Relaxed surfaces of Hf3Ge2 (P4/mbm)

Miller indices refer to the conventional cell with roughly a = 7.1 Å, c = 3.7 Å. A slab's termination, or an adsorbate's site, needn't be the most stable one. Unless it was free, the lattice is the bulk crystal's, which may come from another functional.

A (001) slab (12 Ge and 18 Hf atoms), relaxed in r2SCAN with the first 14 atoms held:
30
Lattice="7.1151 0 0 0 7.1151 0 0 0 24.2581" pbc="T T F"
Hf 2.367 1.19 6.325
Hf 5.925 2.367 6.325
Hf 1.19 4.748 6.325
Hf 4.748 5.925 6.325
Ge 4.491 0.933 8.096
Ge 0.933 2.624 8.096
Ge 6.182 4.491 8.096
Ge 2.624 6.182 8.096
Hf 0 0 8.16
Hf 3.558 3.558 8.16
Hf 2.349 1.208 9.953
Hf 5.907 2.349 9.953
Hf 1.208 4.766 9.953
Hf 4.766 5.907 9.953
Hf 0 0 11.777
Ge 4.483 0.926 11.802
Ge 0.926 2.632 11.802
Hf 3.558 3.558 11.777
Ge 6.19 4.483 11.802
Ge 2.632 6.19 11.802
Hf 2.338 1.22 13.658
Hf 5.895 2.338 13.658
Hf 1.22 4.778 13.658
Hf 4.778 5.895 13.658
Hf 0 0 15.412
Hf 3.558 3.558 15.412
Ge 4.45 0.892 15.557
Ge 0.892 2.665 15.557
Ge 6.223 4.45 15.557
Ge 2.665 6.223 15.557

A (001) slab with H added as an adsorbate (12 Ge, 1 H and 18 Hf atoms), relaxed in r2SCAN with the first 16 atoms held:
31
Lattice="7.1151 0 0 0 7.1151 0 0 0 24.2581" pbc="T T F"
Ge 4.45 0.893 6.191
Ge 0.893 2.665 6.191
Ge 6.222 4.45 6.191
Ge 2.665 6.222 6.191
Hf 0 0 6.343
Hf 3.558 3.558 6.343
Hf 2.34 1.218 8.091
Hf 5.897 2.34 8.091
Hf 1.218 4.775 8.091
Hf 4.775 5.897 8.091
Hf 0 0 9.953
Ge 4.488 0.93 9.953
Ge 0.93 2.627 9.953
Hf 3.558 3.558 9.953
Ge 6.185 4.488 9.953
Ge 2.627 6.185 9.953
Hf 2.332 1.226 11.79
Hf 5.923 2.366 11.807
Hf 1.192 4.75 11.807
Hf 4.783 5.889 11.79
Hf 0 0 13.623
Ge 4.493 0.936 13.583
Hf 3.557 3.558 13.623
Ge 2.622 6.179 13.583
Ge 0.941 2.616 13.72
Ge 6.173 4.499 13.725
Hf 2.482 1.076 15.435
Hf 5.861 2.3 15.435
Hf 1.257 4.811 15.435
Hf 4.631 6.042 15.436
H 0.007 3.551 16.49

A (001) slab with H added as an adsorbate (12 Ge, 1 H and 18 Hf atoms), relaxed in r2SCAN with the first 16 atoms held:
31
Lattice="7.1151 0 0 0 7.1151 0 0 0 24.2581" pbc="T T F"
Ge 4.45 0.893 6.191
Ge 0.893 2.665 6.191
Ge 6.222 4.45 6.191
Ge 2.665 6.222 6.191
Hf 0 0 6.343
Hf 3.558 3.558 6.343
Hf 2.34 1.218 8.091
Hf 5.897 2.34 8.091
Hf 1.218 4.775 8.091
Hf 4.775 5.897 8.091
Hf 0 0 9.953
Ge 4.488 0.93 9.953
Ge 0.93 2.627 9.953
Hf 3.558 3.558 9.953
Ge 6.185 4.488 9.953
Ge 2.627 6.185 9.953
Hf 2.383 1.171 11.814
Hf 5.862 2.303 11.792
Hf 1.245 4.822 11.79
Hf 4.739 5.945 11.821
Ge 0.926 2.666 13.471
Ge 6.206 4.486 13.517
Hf 3.565 3.562 13.606
Hf 7.112 0.009 13.657
Ge 4.486 0.917 13.838
Ge 2.622 6.201 13.822
Hf 2.162 1.457 15.403
Hf 6.079 2.508 15.439
Hf 1.102 4.579 15.438
Hf 4.894 5.646 15.427
H 0.217 0.82 15.547

A (001) slab with H added as an adsorbate (12 Ge, 1 H and 18 Hf atoms), relaxed in r2SCAN with the first 16 atoms held:
31
Lattice="7.1151 0 0 0 7.1151 0 0 0 24.2581" pbc="T T F"
Ge 4.45 0.893 6.191
Ge 0.893 2.665 6.191
Ge 6.222 4.45 6.191
Ge 2.665 6.222 6.191
Hf 0 0 6.343
Hf 3.558 3.558 6.343
Hf 2.34 1.218 8.091
Hf 5.897 2.34 8.091
Hf 1.218 4.775 8.091
Hf 4.775 5.897 8.091
Hf 0 0 9.953
Ge 4.488 0.93 9.953
Ge 0.93 2.627 9.953
Hf 3.558 3.558 9.953
Ge 6.185 4.488 9.953
Ge 2.627 6.185 9.953
Hf 2.347 1.211 11.8
Hf 5.904 2.347 11.8
Hf 1.211 4.768 11.8
Hf 4.768 5.904 11.8
Hf 0 0 13.598
Hf 3.558 3.558 13.63
Ge 4.485 0.941 13.66
Ge 0.941 2.63 13.66
Ge 6.174 4.485 13.66
Ge 2.63 6.174 13.66
Hf 2.353 1.169 15.431
Hf 5.946 2.353 15.431
Hf 1.169 4.762 15.431
Hf 4.762 5.946 15.431
H 0 0 15.651

A (001) slab (12 Ge and 18 Hf atoms), relaxed in r2SCAN with the first 16 atoms held:
30
Lattice="7.1151 0 0 0 7.1151 0 0 0 24.2581" pbc="T T F"
Ge 4.45 0.893 6.191
Ge 0.893 2.665 6.191
Ge 6.222 4.45 6.191
Ge 2.665 6.222 6.191
Hf 0 0 6.343
Hf 3.558 3.558 6.343
Hf 2.34 1.218 8.091
Hf 5.897 2.34 8.091
Hf 1.218 4.775 8.091
Hf 4.775 5.897 8.091
Hf 0 0 9.953
Ge 4.488 0.93 9.953
Ge 0.93 2.627 9.953
Hf 3.558 3.558 9.953
Ge 6.185 4.488 9.953
Ge 2.627 6.185 9.953
Hf 2.298 1.26 11.789
Hf 5.941 2.383 11.818
Hf 1.174 4.732 11.818
Hf 4.818 5.855 11.788
Ge 4.466 0.908 13.492
Ge 2.65 6.206 13.492
Hf 0 -0.001 13.625
Hf 3.558 3.557 13.625
Ge 0.918 2.64 13.832
Ge 6.197 4.476 13.834
Hf 2.501 1.057 15.45
Hf 5.677 2.118 15.414
Hf 1.44 4.995 15.414
Hf 4.613 6.06 15.452
